Relaxed structures from a DFT study of interstitial Co in HfO2 (P21/c)

They can include metastable forms and reference structures, such as a clean host or a free molecule. Learned potentials proposed many of the starting structures, and made any amorphous part.

A periodic cell (CoHf48O96, charge -2, net moment 1 μB), relaxed in HSE06:
145
Lattice="-4.2489 10.3633 -5.2169 4.2489 10.3633 5.2169 11.0918 -5.1816 -5.2374" pbc="T T T"
Hf 7.746 5.393 -8.964
O 6.185 6.514 -7.976
O 6.662 3.842 -7.75
O 6.626 9.038 -7.734
O 8.486 0.886 -7.054
O 8.491 6.05 -7.091
O 3.382 6.065 -7.048
O 8.432 11.227 -7.02
Hf 5.094 4.969 -6.783
Hf 5.065 10.15 -6.754
Hf 7.313 7.556 -6.355
Hf 7.303 2.372 -6.322
Hf 2.185 7.553 -6.325
O 3.924 3.472 -6.057
O -1.199 8.627 -6.103
O 9.049 -1.702 -6.041
O 9.007 3.479 -6.031
O 3.898 8.649 -6.024
O 9.005 8.639 -6.042
O 10.859 -3.923 -5.353
O 5.73 6.447 -5.374
O 10.853 6.426 -5.371
O 0.616 11.615 -5.35
O 5.725 1.264 -5.343
O 10.847 1.267 -5.347
O 0.625 6.443 -5.338
O 5.729 11.602 -5.342
O 10.826 11.599 -5.319
O 6.219 3.924 -5.157
O 1.094 9.106 -5.116
O 6.218 9.094 -5.116
O 8.084 6.856 -4.549
O 8.034 1.708 -4.439
O 2.931 6.905 -4.432
O 2.934 12.046 -4.444
O -2.166 12.081 -4.431
O 8.027 12.089 -4.407
Hf 9.772 -2.363 -4.151
Hf 4.674 2.833 -4.152
Hf -0.469 7.975 -4.16
Hf 9.759 7.976 -4.164
Hf 9.769 13.155 -4.161
Hf 9.735 2.831 -4.121
Hf 4.655 7.984 -4.128
Hf -0.438 13.205 -4.132
Hf 4.635 13.166 -4.123
Hf 6.859 5.428 -3.769
Hf 6.843 0.194 -3.715
Hf 11.986 0.236 -3.7
Hf 1.762 5.407 -3.697
Hf 11.977 5.379 -3.69
Hf 1.753 10.571 -3.705
Hf 6.869 10.558 -3.701
Hf 11.975 10.585 -3.722
Hf 6.891 15.76 -3.721
O 8.578 -0.868 -3.43
O 3.481 4.323 -3.433
O 8.543 4.292 -3.402
O -1.629 9.484 -3.441
O 3.47 9.476 -3.407
O 8.59 9.478 -3.425
O 8.605 14.679 -3.439
O 3.451 14.55 -3.299
O 5.276 6.488 -2.757
O 10.427 6.536 -2.752
O 5.305 1.357 -2.735
O 10.394 1.353 -2.738
O 0.187 6.528 -2.731
O 0.194 11.679 -2.744
O 5.306 11.685 -2.731
O 10.412 11.696 -2.726
O 5.302 16.823 -2.73
O 5.781 -1.357 -2.502
O 0.674 3.873 -2.494
O 5.798 3.86 -2.525
O 10.846 3.88 -2.47
O 0.67 9.024 -2.492
O 5.786 9.009 -2.5
O 10.91 9.046 -2.522
O 0.639 14.177 -2.495
O 5.823 14.197 -2.493
O 7.676 6.233 -2.099
O 2.502 0.898 -1.818
O 7.597 0.864 -1.825
O 2.498 6.059 -1.817
O 12.744 6.063 -1.826
O 2.504 11.228 -1.818
O 7.607 11.211 -1.795
O 2.454 16.249 -1.69
Hf 4.229 -0.204 -1.555
Hf -0.882 4.991 -1.522
Hf 4.235 4.97 -1.534
Hf 9.197 5.049 -1.473
Hf -0.893 10.144 -1.535
Hf 4.226 10.138 -1.528
Hf 9.342 10.133 -1.522
Hf -0.896 15.322 -1.529
Hf 4.226 15.28 -1.505
Hf 1.324 2.4 -1.069
Hf 6.425 2.385 -1.093
Hf 11.514 2.392 -1.092
Hf 1.343 7.562 -1.066
Hf 11.581 7.577 -1.12
Hf 1.321 12.734 -1.1
Hf 6.453 12.75 -1.114
Hf 1.321 17.861 -1.148
Hf 6.496 7.508 -1.013
O 8.139 3.45 -0.807
O 3.034 3.483 -0.805
O 13.241 3.465 -0.806
O 3.053 8.648 -0.789
O 8.195 8.603 -0.842
O 3.048 13.775 -0.77
O 4.859 6.432 -0.151
O 10.125 6.443 -0.155
O 4.87 11.662 -0.126
O 0.25 3.939 0.116
O 5.35 3.935 0.091
O 10.432 3.921 0.141
O 0.226 9.098 0.132
O 10.491 9.114 0.075
O 5.367 9.188 0.107
O 0.237 14.273 0.117
O 5.35 14.299 0.114
O 0.23 19.457 0.096
O 7.668 6.142 0.263
O 2.084 6.877 0.795
O 12.341 6.905 0.79
O 2.053 12.073 0.817
O 7.176 12.186 0.789
O 2.067 17.269 0.788
Hf 8.862 7.851 1.013
Hf 3.857 7.944 1.101
Hf 3.756 13.182 1.092
Hf 6.13 5.544 1.521
Hf 5.998 10.729 1.505
Co 6.48 8.299 1.694
O 7.843 9.679 1.668
O 2.567 4.28 1.816
O 2.598 9.464 1.825
O 2.606 14.69 1.808
O 4.42 11.742 2.509
O 4.289 6.447 2.553
O 4.898 9.078 2.731
Hf 3.341 10.133 3.693
